Relaxed structures: Cs2AuBi

One point defect at a time was put into Cs2AuBi: Bi-on-Au antisite; Bi vacancy. The perfect cell has 32 atoms. Its lattice was held, and the atoms relaxed.

A neutral Bi-on-Au antisite in Cs2AuBi (Cmcm), 32-atom cell, relaxed in PBEsol:
32
Lattice="0 7.9128 7.2849 0 -7.9128 7.2849 11.7382 0 0" pbc="T T T"
Bi 10.774 0.272 0.448
Cs 7.878 -1.611 1.819
Bi 5.77 1.746 1.831
Cs 4.048 -1.62 1.853
Au 0.046 -0.068 3.5
Au 5.975 -3.949 3.708
Bi 11.709 2.018 5.271
Cs 9.89 -2.526 5.41
Cs 3.894 1.507 5.376
Cs 9.762 5.441 5.413
Cs 2.017 -2.494 5.481
Cs 7.771 1.412 5.488
Cs 1.881 5.611 5.519
Bi 5.969 -1.997 5.611
Au 0.037 0.072 7.154
Au 5.907 3.983 7.164
Au 5.93 -4.004 7.46
Bi 11.715 -2.005 8.914
Cs 1.995 2.363 9.029
Cs 9.847 2.39 9.028
Cs 1.84 -5.403 9.055
Cs 3.91 -1.49 9.118
Cs 7.788 -1.32 9.071
Bi 5.911 2.03 9.067
Bi 0.199 5.71 9.063
Cs 9.381 -4.898 9.568
Au 5.906 -4.013 10.792
Au 0.053 -0.048 10.786
Bi 5.875 -1.956 12.58
Cs 4.157 1.515 12.747
Bi 0.284 1.815 12.741
Cs 7.956 1.511 12.813

A neutral Bi vacancy in Cs2AuBi (Cmcm), 32-atom cell, spin-polarized, relaxed in PBEsol:
{"group": "Amm2", "cell": {"a": 11.738, "b": 14.57, "c": 15.826}, "sites": [["Au", "4d", 0, 0.1074, 0.8794], ["Au", "4d", 0, 0.1331, 0.3825], ["Au", "4e", 0.5, 0.0911, 0.1141], ["Au", "4e", 0.5, 0.1221, 0.6206], ["Bi", "2a", 0, 0, 0.2601], ["Bi", "2a", 0, 0, 0.7374], ["Bi", "2b", 0.5, 0, 0.4906], ["Bi", "4d", 0, 0.2352, 0.0053], ["Bi", "4e", 0.5, 0.2371, 0.232], ["Cs", "4c", 0.1656, 0, 0.5258], ["Cs", "4c", 0.1801, 0, 0.0433], ["Cs", "4c", 0.3336, 0, 0.7732], ["Cs", "4c", 0.3353, 0, 0.2829], ["Cs", "8f", 0.1622, 0.2487, 0.7258], ["Cs", "8f", 0.3373, 0.2488, 0.9735]]}
